Relaxed crystal structures

GaOF (Pmmn), relaxed in optB86b-vdW:
{"group": "Pmmn", "origin": 1, "cell": {"a": 3.814, "b": 3.02, "c": 5.8}, "sites": [["Ga", "2b", 0, 0.5, 0.1556], ["O", "2a", 0, 0, 0.9152], ["F", "2a", 0, 0, 0.3686]]}

Ga3SbO6F2 (Cmmm), relaxed in optB86b-vdW:
{"group": "Cmmm", "cell": {"a": 6.635, "b": 6.361, "c": 6.12}, "sites": [["Sb", "2a", 0, 0, 0], ["Ga", "2d", 0, 0, 0.5], ["Ga", "4l", 0, 0.5, 0.2337], ["O", "4g", 0.302, 0, 0], ["F", "4h", 0.3112, 0, 0.5], ["O", "8n", 0, 0.1979, 0.2582]]}

BiGa3O6F2 (Cmmm), relaxed in optB86b-vdW:
{"group": "Cmmm", "cell": {"a": 6.756, "b": 6.397, "c": 6.271}, "sites": [["Bi", "2a", 0, 0, 0], ["Ga", "2d", 0, 0, 0.5], ["Ga", "4l", 0, 0.5, 0.2382], ["O", "4g", 0.3131, 0, 0], ["F", "4h", 0.31, 0, 0.5], ["O", "8n", 0, 0.2021, 0.27]]}

Ga3IO8 (Cmmm), relaxed in optB86b-vdW:
{"group": "Cmmm", "cell": {"a": 6.312, "b": 6.654, "c": 6.076}, "sites": [["I", "2a", 0, 0, 0], ["Ga", "2d", 0, 0, 0.5], ["Ga", "4l", 0, 0.5, 0.2624], ["O", "4g", 0.3037, 0, 0], ["O", "4h", 0.3011, 0, 0.5], ["O", "8n", 0, 0.1902, 0.2339]]}

Ga3IO8 (P2), relaxed in optB86b-vdW:
{"group": "P2", "cell": {"a": 4.537, "b": 5.62, "c": 4.931, "beta": 91.79}, "sites": [["I", "1a", 0, 0.16, 0], ["Ga", "1b", 0, 0.8185, 0.5], ["Ga", "1c", 0.5, 0.6844, 0], ["Ga", "1d", 0.5, 0.3689, 0.5], ["O", "2e", 0.2484, 0.3897, 0.1661], ["O", "2e", 0.2328, 0.1222, 0.6876], ["O", "2e", 0.2803, 0.6196, 0.6783], ["O", "2e", 0.2285, 0.9084, 0.1773]]}

Ga6SbIO14F2 (C2/m), relaxed in optB86b-vdW:
{"group": "I2/m", "cell": {"a": 6.516, "b": 6.526, "c": 12.123, "beta": 90.78}, "sites": [["I", "2a", 0, 0, 0], ["Sb", "2c", 0, 0, 0.5], ["Ga", "4i", 0.0323, 0, 0.2553], ["Ga", "4i", 0.4911, 0, 0.1283], ["Ga", "4i", 0.4893, 0, 0.3807], ["O", "4i", 0.2966, 0, -0.0027], ["O", "4i", 0.3061, 0, 0.5043], ["O", "4i", 0.3226, 0, 0.254], ["F", "4i", 0.7085, 0, 0.2508], ["O", "8j", 0.0054, 0.1888, 0.1208], ["O", "8j", 0.0005, 0.1991, 0.3739]]}

Ga6GeIO13F3 (Cm), relaxed in optB86b-vdW:
{"group": "Im", "cell": {"a": 6.507, "b": 6.398, "c": 12.057, "beta": 90.43}, "sites": [["I", "2a", -0.0003, 0, 0.0009], ["Ge", "2a", -0.0027, 0, 0.5005], ["Ga", "2a", 0.031, 0, 0.2626], ["Ga", "2a", 0.0004, 0, 0.7398], ["Ga", "2a", 0.4911, 0, 0.131], ["Ga", "2a", 0.5006, 0, 0.8822], ["Ga", "2a", 0.4889, 0, 0.3818], ["Ga", "2a", 0.501, 0, 0.609], ["O", "2a", 0.2924, 0, 0.0014], ["O", "2a", 0.7083, 0, 0.0039], ["O", "2a", 0.2933, 0, 0.5003], ["O", "2a", 0.701, 0, 0.4959], ["O", "2a", 0.3199, 0, 0.2551], ["F", "2a", 0.7089, 0, 0.2518], ["F", "2a", 0.3136, 0, 0.7466], ["F", "2a", 0.6867, 0, 0.7462], ["O", "4b", 0.0039, 0.1915, 0.1235], ["O", "4b", -0.0006, 0.1879, 0.8762], ["O", "4b", -0.0001, 0.2011, 0.3793], ["O", "4b", 0.0008, 0.1962, 0.6223]]}

Ga6SnIO13F3 (Cm), relaxed in optB86b-vdW:
{"group": "Im", "cell": {"a": 6.603, "b": 6.448, "c": 12.238, "beta": 90.68}, "sites": [["I", "2a", 0, 0, 0.0006], ["Sn", "2a", 0.9957, 0, 0.5], ["Ga", "2a", 0.0308, 0, 0.2575], ["Ga", "2a", 0.0018, 0, 0.7444], ["Ga", "2a", 0.4886, 0, 0.1354], ["Ga", "2a", 0.5016, 0, 0.8796], ["Ga", "2a", 0.4864, 0, 0.3813], ["Ga", "2a", 0.5004, 0, 0.6107], ["O", "2a", 0.294, 0, 0.0017], ["O", "2a", 0.7096, 0, 0.0028], ["O", "2a", 0.3031, 0, 0.5003], ["O", "2a", 0.6884, 0, 0.4958], ["O", "2a", 0.3171, 0, 0.2573], ["F", "2a", 0.7069, 0, 0.2545], ["F", "2a", 0.314, 0, 0.7434], ["F", "2a", 0.6885, 0, 0.7426], ["O", "4b", 0.0046, 0.1903, 0.1219], ["O", "4b", 0.0002, 0.1873, 0.8775], ["O", "4b", -0.0004, 0.2088, 0.3692], ["O", "4b", 0.0033, 0.203, 0.6322]]}

Ga9Sb2IO20F4 (C2/m), relaxed in optB86b-vdW:
{"group": "C2/m", "cell": {"a": 13.76, "b": 6.476, "c": 8.97, "beta": 104.14}, "sites": [["I", "2a", 0, 0, 0], ["Sb", "4i", 0.3327, 0, 0.6613], ["Ga", "4i", 0.1836, 0, 0.8565], ["Ga", "2d", 0.5, 0, 0.5], ["Ga", "4i", 0.2487, 0, 0.245], ["Ga", "4i", 0.4163, 0, 0.0685], ["Ga", "4i", 0.0891, 0, 0.4198], ["O", "4i", 0.096, 0, 0.1941], ["O", "4i", 0.4378, 0, 0.8647], ["O", "4i", 0.2317, 0, 0.4554], ["O", "4i", 0.2767, 0, 0.0476], ["F", "4i", 0.0622, 0, 0.6301], ["F", "4i", 0.5975, 0, 0.7042], ["O", "8j", 0.082, 0.1893, 0.9207], ["O", "8j", 0.2478, 0.1962, 0.7485], ["O", "8j", 0.4181, 0.1994, 0.5786]]}

Ga6SbIO14F2 (C2/m), relaxed in r2SCAN:
{"group": "I2/m", "cell": {"a": 6.468, "b": 6.485, "c": 12.001, "beta": 90.75}, "sites": [["I", "2a", 0, 0, 0], ["Sb", "2c", 0, 0, 0.5], ["Ga", "4i", 0.0315, 0, 0.2551], ["Ga", "4i", 0.4912, 0, 0.1281], ["Ga", "4i", 0.489, 0, 0.3806], ["O", "4i", 0.294, 0, -0.0025], ["O", "4i", 0.3053, 0, 0.5044], ["O", "4i", 0.3218, 0, 0.254], ["F", "4i", 0.7084, 0, 0.2509], ["O", "8j", 0.0045, 0.1878, 0.1193], ["O", "8j", 0.0001, 0.1993, 0.3741]]}

Ga6SbIO14F2 (Imm2), relaxed in optB86b-vdW:
{"group": "Imm2", "cell": {"a": 6.521, "b": 12.126, "c": 6.516}, "sites": [["I", "2a", 0, 0, -0.0022], ["Sb", "2b", 0, 0.5, -0.0069], ["Ga", "4d", 0, 0.2553, 0.0318], ["Ga", "4d", 0, 0.1283, 0.4914], ["Ga", "4d", 0, 0.3803, 0.4879], ["O", "2a", 0, 0, 0.2957], ["O", "2a", 0, 0, 0.7029], ["O", "2b", 0, 0.5, 0.299], ["O", "2b", 0, 0.5, 0.6872], ["O", "4d", 0, 0.2539, 0.3216], ["F", "4d", 0, 0.2523, 0.7071], ["O", "8e", 0.1887, 0.1209, 0.002], ["O", "8e", 0.1994, 0.3739, 0.0013]]}

Ga6SbIO14F2 (P1), relaxed in optB86b-vdW:
{"group": "P1", "cell": {"a": 6.736, "b": 5.589, "c": 6.781, "alpha": 91.74, "beta": 84.16, "gamma": 89.38}, "sites": [["I", "1a", 0.0025, 0.1544, 0.0088], ["Sb", "1a", 0.5021, 0.1696, 0.5039], ["Ga", "1a", 0.2759, 0.8408, 0.2447], ["Ga", "1a", 0.7547, 0.8475, 0.7438], ["Ga", "1a", 0.2314, 0.6832, 0.7287], ["Ga", "1a", 0.7367, 0.6682, 0.2608], ["Ga", "1a", 0.4917, 0.3285, 0.0145], ["Ga", "1a", 0.9921, 0.3489, 0.5202], ["O", "1a", 0.2059, 0.3816, 0.9596], ["O", "1a", 0.7982, 0.3884, 0.0483], ["O", "1a", 0.9646, 0.1126, 0.7333], ["O", "1a", 0.0507, 0.1248, 0.2786], ["O", "1a", 0.2035, 0.8961, 0.9702], ["O", "1a", 0.8072, 0.8998, 0.0337], ["O", "1a", 0.723, 0.4013, 0.4524], ["O", "1a", 0.2778, 0.4027, 0.5473], ["O", "1a", 0.4608, 0.1099, 0.2204], ["O", "1a", 0.5546, 0.1269, 0.7858], ["O", "1a", 0.7099, 0.9018, 0.4722], ["O", "1a", 0.2996, 0.9009, 0.5237], ["O", "1a", 0.4794, 0.6092, 0.1815], ["O", "1a", 0.9619, 0.6193, 0.7002], ["F", "1a", 0.5188, 0.6299, 0.7934], ["F", "1a", 0.0362, 0.6324, 0.2932]]}
